Relaxed point defects in ZnSnN2 (Pna21)

Each is one defect in a periodic cell, named by the atoms that it adds and removes. Nearby atoms may have rearranged, and its site needn't be the most stable one. Unless it was free, the lattice is the bulk crystal's, which may come from another functional.

Si in place of one N atom (N31SiSn16Zn16, charge +3), loosely relaxed in r2SCAN:
64
Lattice="-5.8461 -6.7331 5.4736 5.8461 -6.7331 5.4736 -5.8461 6.7331 5.4736" pbc="T T T"
N 0.491 -2.482 2.053
Zn -0.611 -0.979 2.781
N -3.345 -2.291 4.606
N -0.347 -4.177 4.745
N 2.4 -5.863 4.808
Zn -2.22 -3.836 4.831
N -0.433 -0.769 4.765
N -3.432 0.958 4.813
N -3.415 -5.657 5.034
Sn -2.392 -0.695 5.441
Zn 0.485 -5.872 5.518
Zn 3.347 -4.18 5.492
Sn -5.223 -2.619 5.491
Sn 0.54 -2.46 5.493
Zn -5.359 0.828 5.451
Zn -2.471 2.611 5.462
Sn -5.36 4.205 5.451
Si -3.922 -4.617 6.45
N -5.138 -5.531 7.387
N 3.418 -7.476 7.518
N 3.372 -4.125 7.532
N -2.486 -0.865 7.517
N -5.39 0.755 7.51
N -2.527 2.53 7.499
N 0.455 -9.24 7.557
N 0.448 -5.91 7.559
N -2.63 -4.336 7.648
N 0.406 -2.531 7.556
N -2.429 -7.603 7.668
Zn 2.399 -9.139 8.092
Sn -6.267 2.505 8.129
Sn 2.417 -5.805 8.219
Sn -0.558 -4.243 8.19
Sn -6.374 -3.815 8.225
Zn -0.524 -0.85 8.196
Sn -3.452 0.836 8.217
Zn -3.412 -9.292 8.257
Zn -0.455 -7.591 8.311
Zn -3.211 -2.493 8.351
Zn -6.441 -0.726 8.365
Sn -3.479 -6.116 8.576
N -0.6 -10.909 10.23
N -0.565 -0.898 10.232
N -3.381 -9.197 10.303
N -6.362 -4.206 10.304
N -0.535 -4.219 10.278
N -3.443 -2.534 10.308
N -9.265 -2.408 10.299
N -0.419 -7.644 10.389
N -6.366 -0.784 10.351
N -3.39 -5.921 10.565
Zn 0.055 -12.659 10.843
Sn -2.492 -0.815 10.946
Zn -5.409 -5.835 11.029
Zn -2.441 -4.18 11.031
Sn -5.398 -2.509 10.976
Sn -2.336 -7.631 11.138
Sn -8.288 -0.767 11.077
N -5.434 -5.883 13.074
N -2.437 -4.163 13.116
N -2.499 -7.531 13.202
Zn -3.482 -9.24 13.74
Sn -3.51 -5.813 13.738
Sn -6.444 -4.164 13.66

Si in place of one N atom (N31SiSn16Zn16, atomic moments summing to 0.6 μB), loosely relaxed in r2SCAN:
64
Lattice="-5.8461 -6.7331 5.4736 5.8461 -6.7331 5.4736 -5.8461 6.7331 5.4736" pbc="T T T"
N 0.491 -2.497 2.074
Zn -0.484 -0.861 2.757
N -3.342 -2.553 4.676
N -3.409 -5.883 4.83
N 2.432 -5.906 4.807
N -0.47 -4.207 4.831
N -0.457 -0.864 4.795
N -3.427 0.803 4.84
Sn -5.33 -2.55 5.269
Zn -5.372 -5.874 5.472
Zn 0.5 -5.88 5.484
Zn -2.434 -4.201 5.47
Zn 3.421 -4.226 5.468
Sn 0.535 -2.529 5.504
Sn -2.403 -0.883 5.465
Zn -5.385 0.808 5.481
Zn -2.484 2.496 5.49
Sn -5.332 4.198 5.478
N -5.392 -5.955 7.523
N 0.464 -5.937 7.511
N 3.324 -4.273 7.527
N -2.404 -4.224 7.527
N -2.333 -0.796 7.541
N -5.397 0.925 7.527
N -2.513 2.523 7.525
N -2.487 -7.58 7.568
N 3.418 -7.585 7.567
N 0.5 -2.542 7.573
Si -5.216 -2.324 7.676
Zn 2.431 -9.27 8.125
Zn -0.524 -7.601 8.133
Zn -3.418 -9.264 8.237
Sn -3.459 -5.881 8.222
Sn 2.375 -5.948 8.244
Sn -0.462 -4.253 8.221
Zn -0.415 -0.84 8.232
Sn -3.454 0.817 8.211
Sn -6.367 2.597 8.239
Sn -6.444 -4.323 8.267
Zn -3.011 -2.509 8.363
Zn -6.496 -0.535 8.361
N -0.509 -10.987 10.179
N -0.488 -7.548 10.157
N -3.378 -9.269 10.286
N -3.402 -5.891 10.291
N -0.468 -4.226 10.288
N -9.241 -2.542 10.26
N -6.353 -0.81 10.349
N -0.455 -0.843 10.268
N -6.374 -4.285 10.372
N -3.325 -2.542 10.356
Sn -2.386 -7.576 10.94
Sn -5.337 -2.554 10.88
Zn -5.346 -5.933 10.955
Zn -2.407 -4.25 10.971
Sn -8.3 -0.852 10.986
Sn -2.382 -0.814 10.983
N -2.467 -7.564 13.026
N -5.359 -5.92 12.986
N -2.441 -4.222 12.999
N -5.38 -2.545 12.967
Sn -6.396 -4.241 13.588
Zn -3.383 -9.281 13.687
Sn -3.455 -5.87 13.706

Si in place of one N atom (N31SiSn16Zn16, charge +2, atomic moments summing to 0.7 μB), loosely relaxed in r2SCAN:
64
Lattice="-5.8461 -6.7331 5.4736 5.8461 -6.7331 5.4736 -5.8461 6.7331 5.4736" pbc="T T T"
N 0.484 -2.469 2.038
Zn -0.484 -0.816 2.707
N -0.485 -0.896 4.73
N -0.525 -4.218 4.762
N -3.425 -2.582 4.775
N -3.427 0.812 4.789
Zn -5.406 0.865 5.289
Zn -2.471 -4.236 5.424
Sn 0.495 -2.546 5.441
Sn -2.424 -0.895 5.384
Zn -2.477 2.492 5.418
Sn -5.324 4.225 5.446
Zn -5.335 -5.934 5.478
Zn 0.391 -5.735 5.63
Sn -5.348 -2.538 5.591
N -5.393 1.046 7.294
N -2.436 -7.582 7.519
N 3.379 -7.603 7.536
N -5.392 -5.917 7.496
N -2.463 -4.219 7.481
N 3.42 -4.219 7.516
N 0.501 -2.518 7.508
N -2.428 -0.827 7.456
N -2.417 2.569 7.49
N 0.475 -5.872 7.583
N 0.47 -9.363 7.737
Zn -6.262 -0.741 7.682
Sn -3.466 0.9 7.959
Zn -3.185 -2.532 8.129
Zn 2.425 -9.282 8.24
Zn -3.415 -9.25 8.159
Zn -0.487 -7.602 8.166
Sn -3.464 -5.912 8.16
Sn 2.439 -5.879 8.205
Sn -0.515 -4.177 8.179
Sn -6.255 -4.109 8.153
Zn -0.478 -0.854 8.154
Sn -6.386 2.603 8.16
Si -4.851 -1.004 9.519
N -3.796 0.414 9.986
N -3.725 -2.321 10.129
N -3.419 -9.308 10.207
N -0.492 -7.591 10.202
N -3.444 -5.896 10.239
N -0.538 -4.142 10.226
N -9.234 -2.548 10.215
N -0.505 -0.845 10.203
N -9.218 0.792 10.24
N -0.512 -11.019 10.349
N -6.413 -4.385 10.261
N -6.18 -1.003 10.667
Sn -2.437 -7.596 10.84
Zn -5.391 -6.007 10.919
Sn -8.234 -0.887 10.926
Zn -2.343 -10.746 11.037
Zn -2.361 -4.39 10.958
Sn -2.394 -0.848 10.964
Sn -5.43 -2.921 11.229
N -2.389 -7.602 12.934
N -2.486 -4.198 12.941
N -5.355 -5.936 12.972
Zn -3.383 -9.272 13.644
Sn -3.413 -5.928 13.644
Sn -6.384 -4.33 13.799

C in place of one N atom (CN31Sn16Zn16, charge +1), loosely relaxed in r2SCAN:
64
Lattice="-5.8461 -6.7331 5.4736 5.8461 -6.7331 5.4736 -5.8461 6.7331 5.4736" pbc="T T T"
N 0.526 -2.52 2.09
Zn -0.455 -0.872 2.726
N 2.465 -5.942 4.844
N -0.452 -4.201 4.848
N -3.317 -2.512 4.799
N -0.379 -0.829 4.773
N -3.393 0.868 4.798
N -3.416 -5.883 4.878
Sn -5.279 -2.526 5.436
Sn -2.326 -0.785 5.4
Zn -5.41 -5.889 5.49
Zn 0.511 -5.885 5.489
Zn 3.444 -4.259 5.48
Zn -2.403 -4.21 5.482
Sn 0.55 -2.52 5.513
Zn -5.313 0.818 5.504
Zn -2.459 2.544 5.537
Sn -5.31 4.23 5.498
N -5.378 -5.9 7.544
N 0.445 -5.946 7.525
N 3.289 -4.26 7.526
N -2.251 -0.674 7.46
N -2.464 -7.551 7.626
N 3.442 -7.608 7.572
N -2.374 -4.211 7.569
C -5.449 -2.705 7.639
N 0.507 -2.521 7.588
N -5.345 0.853 7.551
N -2.452 2.55 7.566
Zn -2.833 -2.402 8.027
Zn 2.448 -9.266 8.21
Zn -0.494 -7.612 8.202
Sn 2.365 -5.972 8.195
Sn -0.422 -4.246 8.239
Zn -3.391 -9.251 8.259
Sn -3.452 -5.856 8.258
Sn -6.545 -4.394 8.346
Zn -0.374 -0.803 8.266
Sn -3.398 0.849 8.251
Sn -6.307 2.559 8.256
Zn -6.415 -0.614 8.377
N -4.707 -2.212 8.576
N -0.463 -10.934 10.269
N -3.356 -9.283 10.309
N -0.439 -7.563 10.263
N -3.369 -5.872 10.332
N -0.437 -4.211 10.312
N -9.219 -2.513 10.289
N -0.51 -0.855 10.302
N -6.34 -4.246 10.392
N -6.352 -0.8 10.358
Sn -5.24 -2.505 10.834
Sn -2.509 -1.022 10.949
Sn -2.369 -7.601 10.971
Zn -5.322 -5.899 11.01
Sn -8.268 -0.835 11.037
Zn -2.262 -4.405 11.067
N -5.308 -5.885 13.037
N -2.405 -4.213 13.038
N -5.331 -2.52 12.974
N -2.397 -7.586 13.057
Zn -3.385 -9.268 13.72
Sn -6.334 -4.196 13.657
Sn -3.403 -5.89 13.753

C in place of one N atom (CN31Sn16Zn16, atomic moments summing to 0.7 μB), loosely relaxed in r2SCAN:
64
Lattice="-5.8461 -6.7331 5.4736 5.8461 -6.7331 5.4736 -5.8461 6.7331 5.4736" pbc="T T T"
N 0.482 -2.515 2.075
Zn -0.493 -0.842 2.74
N -3.4 -5.888 4.815
N 2.438 -5.889 4.81
N -0.482 -4.21 4.817
N -3.381 -2.531 4.759
N -0.463 -0.841 4.787
N -3.41 0.84 4.818
Zn -5.362 -5.883 5.469
Zn 0.491 -5.885 5.476
Zn -2.442 -4.2 5.468
Zn 3.418 -4.212 5.47
Sn -5.328 -2.531 5.454
Sn 0.521 -2.524 5.478
Sn -2.404 -0.847 5.469
Zn -5.365 0.839 5.467
Zn -2.441 2.52 5.475
Sn -5.33 4.209 5.473
N 0.481 -9.256 7.531
N -5.393 -5.909 7.524
N 0.446 -5.891 7.523
N -2.482 -4.182 7.525
N 3.361 -4.22 7.524
N -2.412 -0.823 7.547
N -5.373 0.86 7.52
N -2.459 2.54 7.523
N -2.453 -7.571 7.552
N 3.399 -7.577 7.554
C -5.341 -2.498 7.577
N 0.48 -2.517 7.552
Zn -3.411 -9.253 8.212
Zn 2.43 -9.258 8.194
Zn -0.492 -7.582 8.192
Sn -3.455 -5.887 8.213
Sn 2.387 -5.899 8.219
Sn -6.39 -4.219 8.222
Sn -0.526 -4.198 8.211
Zn -3.388 -2.474 8.234
Zn -6.304 -0.797 8.244
Zn -0.473 -0.832 8.213
Sn -3.431 0.852 8.21
Sn -6.364 2.54 8.218
N -0.463 -7.566 10.232
N -0.485 -10.954 10.257
N -3.387 -9.261 10.265
N -3.401 -5.888 10.288
N -6.341 -4.233 10.308
N -0.483 -4.21 10.284
N -9.236 -2.529 10.258
N -3.375 -2.528 10.281
N -6.313 -0.83 10.281
N -0.465 -0.837 10.262
Sn -2.393 -7.574 10.938
Zn -5.356 -5.896 10.947
Zn -2.434 -4.212 10.95
Sn -5.331 -2.538 10.931
Sn -8.257 -0.843 10.955
Sn -2.403 -0.832 10.956
N -2.407 -7.593 13.023
N -5.359 -5.905 12.995
N -2.452 -4.21 12.998
Zn -3.408 -9.261 13.679
Sn -3.424 -5.898 13.689
Sn -6.357 -4.212 13.665

C in place of one N atom (CN31Sn16Zn16, charge +3), loosely relaxed in r2SCAN:
64
Lattice="-5.8461 -6.7331 5.4736 5.8461 -6.7331 5.4736 -5.8461 6.7331 5.4736" pbc="T T T"
N 0.454 -2.513 2.105
Zn -0.502 -0.849 2.741
N -3.001 -2.399 4.514
N 2.364 -5.904 4.842
N -0.465 -4.231 4.825
N -0.382 -0.788 4.79
N -3.461 0.869 4.83
N -3.44 -5.904 4.853
C -3.834 -2.747 5.28
Zn -5.406 -5.882 5.486
Zn 0.455 -5.931 5.521
Zn 3.274 -4.237 5.495
Sn 0.49 -2.535 5.516
Zn -5.413 0.791 5.512
Zn -2.505 2.591 5.505
Sn -5.373 4.195 5.506
Zn -2.242 -4.529 5.602
Sn -2.19 -0.489 5.592
Sn -5.89 -2.61 5.963
N 0.457 -9.251 7.534
N 3.406 -7.562 7.541
N -5.415 -5.889 7.532
N 3.297 -4.225 7.549
N -5.425 0.827 7.55
N -2.496 2.53 7.539
N -2.472 -7.583 7.6
N 0.409 -5.951 7.568
N -2.458 -4.22 7.556
N 0.425 -2.527 7.579
N -2.471 -0.81 7.583
Zn 2.425 -9.259 7.871
Zn -3.449 -9.26 8.246
Sn -3.486 -5.903 8.234
Sn 2.349 -5.93 8.223
Sn -6.465 -4.273 8.24
Sn -6.393 2.55 8.227
Zn -0.521 -7.628 8.286
Sn -0.492 -4.242 8.269
Zn -3.064 -2.523 8.337
Zn -0.453 -0.827 8.265
Zn -6.545 -0.599 8.324
Sn -3.5 0.879 8.263
N -0.61 -10.992 10.325
N -3.434 -9.255 10.29
N -3.432 -5.831 10.29
N -6.381 -4.203 10.29
N -0.497 -4.242 10.329
N -9.296 -2.531 10.271
N -3.41 -2.51 10.282
N -6.383 -0.845 10.272
N -0.478 -0.843 10.281
N -0.532 -7.636 10.36
Sn -5.376 -2.515 10.933
Sn -2.407 -0.797 10.949
Sn -2.519 -7.528 10.957
Zn -5.313 -5.815 10.99
Zn -2.432 -4.213 10.96
Sn -8.319 -0.888 11.004
N -2.522 -7.574 13.039
N -5.432 -5.867 13.027
N -2.478 -4.234 13.007
Zn -3.469 -9.263 13.708
Sn -3.505 -5.877 13.725
Sn -6.407 -4.168 13.736

C in place of one N atom (CN31Sn16Zn16, charge +2, atomic moments summing to 0.7 μB), loosely relaxed in r2SCAN:
64
Lattice="-5.8461 -6.7331 5.4736 5.8461 -6.7331 5.4736 -5.8461 6.7331 5.4736" pbc="T T T"
N 0.531 -2.508 2.103
Zn -0.453 -0.876 2.744
N -3.311 -2.522 4.843
N -0.39 -0.819 4.791
N -3.381 0.881 4.813
N -3.415 -5.904 4.882
N 2.458 -5.925 4.854
N -0.456 -4.196 4.857
Sn -5.305 -2.533 5.295
Sn -2.334 -0.774 5.423
Zn -5.4 -5.902 5.496
Zn 0.506 -5.874 5.5
Zn -2.397 -4.246 5.486
Zn 3.441 -4.247 5.493
Sn 0.547 -2.516 5.524
Zn -5.307 0.829 5.519
Zn -2.445 2.559 5.533
Sn -5.309 4.224 5.512
N -5.363 -5.906 7.548
N 0.466 -5.94 7.536
N 3.335 -4.243 7.544
C -5.451 -2.685 7.523
N -2.277 -0.695 7.501
N 0.52 -9.258 7.569
N -2.449 -7.571 7.623
N 3.444 -7.603 7.594
N -2.371 -4.252 7.578
N 0.5 -2.524 7.598
N -5.353 0.872 7.559
N -2.455 2.54 7.557
Zn -2.805 -2.455 7.936
Zn 2.471 -9.273 8.232
Zn -0.495 -7.594 8.202
Sn 2.383 -5.952 8.213
Zn -3.384 -9.26 8.267
Sn -3.438 -5.892 8.271
Sn -0.417 -4.251 8.256
Zn -0.379 -0.81 8.278
Sn -3.414 0.858 8.261
Sn -6.31 2.575 8.266
Sn -6.506 -4.412 8.361
N -4.748 -2.103 8.384
Zn -6.435 -0.569 8.395
N -0.475 -10.967 10.254
N -3.359 -9.286 10.317
N -0.449 -7.541 10.271
N -3.368 -5.881 10.341
N -0.441 -4.21 10.325
N -9.222 -2.518 10.292
N -0.526 -0.869 10.311
N -6.281 -4.189 10.395
N -6.327 -0.814 10.365
Sn -5.186 -2.47 10.927
Sn -2.379 -7.606 10.989
Zn -5.311 -5.894 11.011
Sn -2.505 -0.969 10.982
Sn -8.256 -0.853 11.035
Zn -2.25 -4.436 11.086
N -5.315 -5.903 13.034
N -2.41 -4.214 13.048
N -2.401 -7.585 13.071
Sn -6.346 -4.223 13.641
Zn -3.388 -9.264 13.728
Sn -3.412 -5.892 13.757

C in place of one N atom (CN79Sn40Zn40, charge -1), relaxed in r2SCAN:
160
Lattice="0 13.4662 0 5.8461 6.7331 -10.9472 -11.6923 6.7331 -5.4736" pbc="T T T"
N -5.394 14.274 -14.368
N -2.429 15.987 -14.373
N -5.384 21.058 -14.374
N -2.459 22.728 -14.372
N -2.44 12.623 -14.345
C -5.333 17.719 -14.296
N -2.403 19.364 -14.343
N -5.366 24.413 -14.344
Zn -3.409 10.944 -13.689
Zn -6.335 12.619 -13.684
Zn -0.485 12.621 -13.69
Sn -3.452 14.318 -13.695
Sn -6.351 16.014 -13.69
Sn -0.502 15.982 -13.685
Zn -3.423 17.672 -13.683
Zn -6.322 19.34 -13.685
Zn -0.468 19.359 -13.684
Sn -3.443 21.026 -13.693
Sn -6.364 22.728 -13.683
Sn -0.518 22.721 -13.687
N -0.479 9.257 -11.611
N -3.389 10.932 -11.635
N 2.462 10.936 -11.638
N -6.314 12.623 -11.633
N -0.464 12.629 -11.638
N -3.406 14.31 -11.613
N 2.446 14.303 -11.611
N -6.347 15.966 -11.587
N -0.474 15.984 -11.608
N -3.367 17.664 -11.608
N 2.46 17.666 -11.636
N -6.321 19.382 -11.608
N -0.459 19.366 -11.632
N -3.404 21.044 -11.613
N 2.442 21.044 -11.613
N -6.333 22.722 -11.606
Zn -2.435 9.252 -10.953
Sn -8.255 12.628 -10.953
Sn -2.407 12.625 -10.957
Zn -5.365 14.308 -10.954
Zn 0.493 14.307 -10.952
Zn 3.409 15.982 -10.951
Sn -5.334 17.668 -10.985
Sn 0.519 17.675 -10.95
Zn -8.29 22.724 -10.953
Zn 3.424 9.255 -10.946
Sn -5.331 10.939 -10.946
Sn 0.524 10.943 -10.949
Sn 3.463 12.619 -10.945
Zn -8.29 15.992 -10.948
Zn -2.433 15.983 -10.947
Sn -8.257 19.364 -10.942
Sn -2.404 19.358 -10.947
Sn 3.441 19.358 -10.948
Zn -5.359 21.045 -10.947
Zn 0.49 21.047 -10.949
N 3.399 5.879 -8.874
N 0.458 7.565 -8.9
N 3.374 9.242 -8.898
N -8.303 9.26 -8.905
N -2.456 9.264 -8.901
N -5.365 10.946 -8.87
N 0.482 10.946 -8.874
N -8.285 12.623 -8.881
N -2.444 12.618 -8.879
N 3.387 12.632 -8.873
N -5.382 14.297 -8.898
N 0.456 14.306 -8.902
N -8.313 15.994 -8.893
N -2.463 15.991 -8.896
N 3.386 15.997 -8.9
N -5.369 17.678 -8.893
N 0.478 17.679 -8.874
N -8.294 19.354 -8.865
N -2.444 19.358 -8.869
N -5.379 21.041 -8.894
Sn -3.439 7.578 -8.211
Sn 2.404 7.57 -8.213
Sn -6.366 9.26 -8.208
Sn -0.514 9.258 -8.215
Zn -9.254 10.945 -8.225
Zn -3.409 10.94 -8.214
Zn 2.453 10.935 -8.221
Zn -6.335 12.624 -8.208
Zn -0.487 12.624 -8.218
Sn -9.286 14.302 -8.206
Sn -3.443 14.302 -8.212
Sn 2.399 14.31 -8.215
Sn -6.364 15.995 -8.228
Sn -0.522 15.992 -8.215
Zn -9.257 17.675 -8.209
Zn -3.42 17.676 -8.231
Zn 2.436 17.672 -8.217
Zn -6.331 19.354 -8.224
Zn -0.491 19.358 -8.217
Sn -9.288 21.042 -8.208
N 2.456 4.205 -6.168
N -0.471 5.894 -6.168
N -9.23 10.936 -6.199
N -3.389 10.936 -6.162
N 2.455 10.941 -6.163
N -6.312 12.626 -6.16
N -0.471 12.626 -6.167
N -9.237 17.67 -6.158
N -3.396 17.668 -6.175
N -6.313 19.361 -6.167
N -9.254 7.581 -6.134
N -3.404 7.583 -6.137
N 2.433 7.576 -6.137
N -6.327 9.25 -6.134
N -0.481 9.253 -6.14
N -9.253 14.306 -6.132
N -3.408 14.311 -6.137
N 2.433 14.315 -6.139
N -6.332 15.984 -6.147
N -0.486 15.983 -6.143
Sn 0.513 4.204 -5.487
Sn -2.413 5.889 -5.484
Zn -11.218 7.588 -5.469
Zn -5.36 7.571 -5.475
Zn 0.483 7.57 -5.479
Zn -8.293 9.272 -5.475
Zn -2.434 9.26 -5.475
Sn -5.331 10.94 -5.473
Sn 0.517 10.941 -5.477
Sn -8.26 12.609 -5.471
Sn -2.409 12.626 -5.475
Zn -11.217 14.295 -5.477
Zn -5.367 14.306 -5.477
Zn 0.483 14.304 -5.48
Zn -8.289 15.984 -5.479
Zn -2.441 15.994 -5.483
Sn -11.178 17.674 -5.47
Sn -5.336 17.669 -5.481
Sn -8.254 19.362 -5.473
Sn -11.17 10.94 -5.432
N -5.364 4.208 -3.405
N 0.487 4.212 -3.42
N -2.438 5.881 -3.413
N -5.365 7.56 -3.426
N 0.468 7.571 -3.433
N -2.45 9.26 -3.425
N -5.353 10.941 -3.397
N 0.481 10.947 -3.402
N -2.437 12.621 -3.401
N -5.368 14.307 -3.426
N 0.467 14.304 -3.434
N -2.455 16 -3.437
Zn -0.481 5.885 -2.753
Sn -0.512 2.532 -2.743
Zn -3.406 4.209 -2.741
Sn -3.428 7.567 -2.737
Sn -0.51 9.258 -2.737
Zn -3.401 10.941 -2.74
Zn -0.48 12.629 -2.738
Sn -3.429 14.314 -2.74
N -0.482 2.52 -0.688
N -0.462 5.897 -0.726
N -0.482 9.255 -0.664
N -0.466 12.628 -0.691
